Relaxed structures from a DFT study of the MnP-type NiSi(010) / 7 atomic planes of N-terminated rock-salt TiN(111) / bcc W(110) junction

They can include metastable forms and reference structures, such as a clean host or a free molecule. Learned potentials proposed many of the starting structures, and made any amorphous part.

One of the parted halves (N60Ni56Si56Ti45), relaxed in r2SCAN with the first 48 atoms held:
217
Lattice="7.687 0 0 1.9824 14.8598 0 0 0 43" pbc="T T F"
Si 1.626 0.151 6.5
Si 6.172 0.765 6.5
Ni 2.735 2.239 6.5
Ni 0.555 3.668 6.5
Si 5.965 3.866 6.5
Si 2.824 4.48 6.5
Ni 7.074 5.954 6.5
Ni 4.894 7.383 6.5
Si 2.617 7.581 6.5
Si 7.163 8.195 6.5
Ni 3.726 9.668 6.5
Ni 1.546 11.097 6.5
Si 6.956 11.296 6.5
Si 3.815 11.91 6.5
Ni 8.065 13.383 6.5
Ni 5.885 14.812 6.5
Ni 0.016 0.016 8.174
Si 4.266 1.489 8.174
Si 1.126 2.104 8.174
Ni 6.535 2.302 8.174
Ni 4.355 3.731 8.174
Si 0.918 5.204 8.174
Si 5.465 5.819 8.174
Ni 3.187 6.017 8.174
Ni 1.007 7.446 8.174
Si 5.257 8.919 8.174
Si 2.117 9.533 8.174
Ni 7.526 9.732 8.174
Ni 5.346 11.161 8.174
Si 1.91 12.634 8.174
Si 6.456 13.248 8.174
Ni 4.178 13.447 8.174
Si 1.626 0.151 9.849
Si 6.172 0.765 9.849
Ni 2.735 2.239 9.849
Ni 0.555 3.668 9.849
Si 5.965 3.866 9.849
Si 2.824 4.48 9.849
Ni 7.074 5.954 9.849
Ni 4.894 7.383 9.849
Si 2.617 7.581 9.849
Si 7.163 8.195 9.849
Ni 3.726 9.668 9.849
Ni 1.546 11.097 9.849
Si 6.956 11.296 9.849
Si 3.815 11.91 9.849
Ni 8.065 13.383 9.849
Ni 5.885 14.812 9.849
Ni 0.04 0.033 11.545
Si 4.31 1.521 11.485
Si 1.151 2.119 11.527
Ni 6.557 2.33 11.498
Ni 4.37 3.758 11.544
Si 0.903 5.207 11.54
Ni 3.163 6.018 11.537
Ni 8.64 7.436 11.519
Si 2.063 9.48 11.474
Ni 7.485 9.721 11.526
Ni 5.336 11.143 11.492
Si 1.955 12.641 11.493
Si 6.456 13.223 11.497
Ni 4.196 13.446 11.492
Si 5.442 5.852 11.565
Si 5.228 8.879 11.553
Ni 2.827 2.246 13.144
Ni 3.647 9.606 13.113
Ni 1.544 11.058 13.097
Ni 8.09 13.389 13.097
Ni 5.95 14.834 13.126
Si 1.736 0.165 13.151
Si 6.164 0.811 13.174
Ni 0.56 3.685 13.189
Si 2.846 4.479 13.242
Ni 7.009 5.97 13.235
Si 2.511 7.545 13.231
Si 7.051 8.252 13.241
Si 6.97 11.343 13.165
Si 3.87 11.837 13.172
Si 5.974 3.798 13.268
Ni 4.83 7.407 13.321
Ni 2.033 14.845 14.575
Si 1.247 2.139 14.748
Si 1.893 12.596 14.694
Ni 4.201 13.368 14.785
Si 0.855 5.239 14.906
Si 5.36 5.735 14.913
Ni 3.081 5.988 14.916
Ni 8.487 7.514 14.897
Si 2.065 9.474 14.851
Ni 7.479 9.83 14.898
Ni 5.558 11.342 14.936
Si 6.496 13.526 14.919
Ni 6.622 2.172 14.995
Ni 4.433 3.589 14.974
Si 4.889 9.206 15.039
Si 4.431 1.261 15.123
Ni 4.625 7.402 16.319
Ni 2.762 2.078 16.417
Ni 1.694 11.066 16.369
Si 7.274 11.824 16.449
Ni 7.861 14.75 16.376
Ni 0.75 3.661 16.462
Ni 6.922 5.977 16.463
Si 6.786 8.334 16.471
Si 3.983 11.542 16.488
Si 0.301 0.992 16.635
Si 6.116 3.703 16.578
Si 3.028 4.425 16.589
Si 2.19 7.245 16.606
Ni 2.532 13.472 16.62
Si 4.628 14.644 16.584
Ni 3.199 9.281 16.896
N 4.082 8.058 18.138
N 6.793 9.003 18.094
N 4.408 11.147 18.134
N 5.531 0.19 18.246
N 5.888 3.178 18.224
N 3.582 5.007 18.154
N 1.467 7.036 18.167
N 1.798 10.067 18.175
N 7.095 12.039 18.156
N 4.865 14.082 18.21
N 0.488 1.178 18.334
N 3.211 2.142 18.327
N 0.93 4.093 18.341
N 6.346 6.068 18.279
N 2.117 13.069 18.354
Ti 4.667 6.489 19.177
Ti 5.108 9.406 19.243
Ti 7.793 10.395 19.186
Ti 8.107 13.493 19.201
Ti 3.851 0.592 19.29
Ti 6.493 1.537 19.308
Ti 1.547 2.547 19.289
Ti 4.231 3.498 19.322
Ti 6.964 4.527 19.306
Ti 1.965 5.443 19.343
Ti 7.403 7.398 19.254
Ti 2.386 8.503 19.262
Ti 2.72 11.473 19.302
Ti 5.441 12.403 19.278
Ti 3.137 14.386 19.335
N 5.708 7.764 20.501
N 8.416 8.741 20.524
N 3.427 9.745 20.528
N 6.126 10.729 20.49
N 2.21 0.821 20.625
N 4.903 1.829 20.604
N 7.59 2.799 20.627
N 2.613 3.793 20.616
N 5.294 4.78 20.59
N 8.012 5.785 20.578
N 3.035 6.755 20.562
N 8.786 11.704 20.551
N 3.817 12.72 20.568
N 6.496 13.709 20.567
N 9.171 14.702 20.593
Ti 6.74 9.084 21.74
Ti 5.558 0.106 21.832
Ti 0.953 4.129 21.837
Ti 3.665 5.115 21.844
Ti 6.356 6.119 21.773
Ti 1.349 7.09 21.804
Ti 4.066 8.066 21.776
Ti 1.776 10.035 21.794
Ti 4.456 11.037 21.758
Ti 7.155 11.997 21.766
Ti 2.15 12.999 21.8
Ti 4.848 13.99 21.846
Ti 0.566 1.135 21.861
Ti 3.258 2.129 21.85
Ti 5.958 3.117 21.862
N 1.986 5.463 22.95
N 4.674 6.454 22.934
N 7.38 7.442 22.917
N 2.388 8.429 22.915
N 5.086 9.409 22.895
N 7.776 10.399 22.907
N 2.774 11.386 22.925
N 5.474 12.38 22.921
N 8.159 13.369 22.938
N 3.881 0.489 22.96
N 6.573 1.486 22.962
N 1.577 2.472 22.975
N 4.275 3.479 22.967
N 6.965 4.465 22.961
N 3.168 14.36 22.95
Ti 2.255 0.692 24.515
Ti 4.953 1.681 24.521
Ti 7.648 2.677 24.523
Ti 2.656 3.671 24.52
Ti 5.352 4.662 24.508
Ti 8.042 5.657 24.493
Ti 3.052 6.648 24.493
Ti 5.745 7.64 24.458
Ti 8.435 8.628 24.462
Ti 3.442 9.618 24.459
Ti 6.14 10.606 24.451
Ti 8.834 11.591 24.464
Ti 3.839 12.581 24.478
Ti 6.537 13.568 24.486
Ti 9.231 14.558 24.503
N 1.375 7.042 25.249
N 4.077 8.032 25.238
N 6.765 9.019 25.228
N 1.775 10.001 25.236
N 4.471 10.987 25.231
N 7.161 11.971 25.24
N 5.573 0.081 25.273
N 0.578 1.075 25.283
N 3.275 2.072 25.283
N 5.968 3.066 25.283
N 0.977 4.066 25.276
N 3.674 5.057 25.273
N 6.368 6.056 25.252
N 2.168 12.96 25.254
N 4.862 13.951 25.262

One of the parted halves (W80), relaxed in r2SCAN with the first 32 atoms held:
80
Lattice="7.687 0 0 1.9824 14.8598 0 0 0 43" pbc="T T F"
W 5.891 0.696 33.687
W 0.731 1.625 33.687
W 3.257 2.554 33.687
W 5.783 3.483 33.687
W 0.622 4.411 33.687
W 3.148 5.34 33.687
W 5.674 6.269 33.687
W 8.2 7.197 33.687
W 3.039 8.126 33.687
W 5.565 9.055 33.687
W 8.091 9.984 33.687
W 2.93 10.912 33.687
W 5.456 11.841 33.687
W 7.983 12.77 33.687
W 2.822 13.699 33.687
W 5.348 14.627 33.687
W 2.048 0.696 35.924
W 4.574 1.625 35.924
W 7.1 2.554 35.924
W 1.939 3.483 35.924
W 4.465 4.411 35.924
W 6.991 5.34 35.924
W 1.83 6.269 35.924
W 4.357 7.197 35.924
W 6.883 8.126 35.924
W 1.722 9.055 35.924
W 4.248 9.984 35.924
W 6.774 10.912 35.924
W 1.613 11.841 35.924
W 4.139 12.77 35.924
W 6.665 13.699 35.924
W 9.191 14.627 35.924
W 2.048 0.697 27.051
W 4.574 1.625 27.051
W 7.1 2.554 27.05
W 1.939 3.483 27.051
W 4.465 4.411 27.051
W 6.991 5.34 27.05
W 1.83 6.269 27.05
W 4.357 7.197 27.051
W 6.882 8.127 27.051
W 1.722 9.055 27.05
W 4.248 9.983 27.05
W 6.774 10.912 27.051
W 1.613 11.842 27.051
W 4.139 12.77 27.051
W 6.665 13.699 27.05
W 9.191 14.628 27.051
W 5.891 0.696 29.208
W 0.73 1.625 29.207
W 3.257 2.554 29.208
W 5.783 3.483 29.207
W 0.622 4.411 29.207
W 3.148 5.34 29.208
W 5.674 6.269 29.207
W 8.2 7.198 29.207
W 3.039 8.126 29.207
W 5.565 9.055 29.207
W 8.091 9.984 29.207
W 2.93 10.913 29.207
W 5.456 11.841 29.207
W 7.982 12.77 29.208
W 2.822 13.699 29.208
W 5.348 14.628 29.208
W 2.048 0.697 31.449
W 4.574 1.625 31.449
W 7.1 2.554 31.449
W 1.939 3.483 31.449
W 4.465 4.412 31.449
W 6.991 5.34 31.449
W 1.83 6.269 31.449
W 4.356 7.198 31.449
W 6.882 8.126 31.449
W 1.722 9.055 31.449
W 4.248 9.984 31.449
W 6.774 10.912 31.449
W 1.613 11.841 31.449
W 4.139 12.77 31.449
W 6.665 13.699 31.449
W 9.191 14.627 31.449
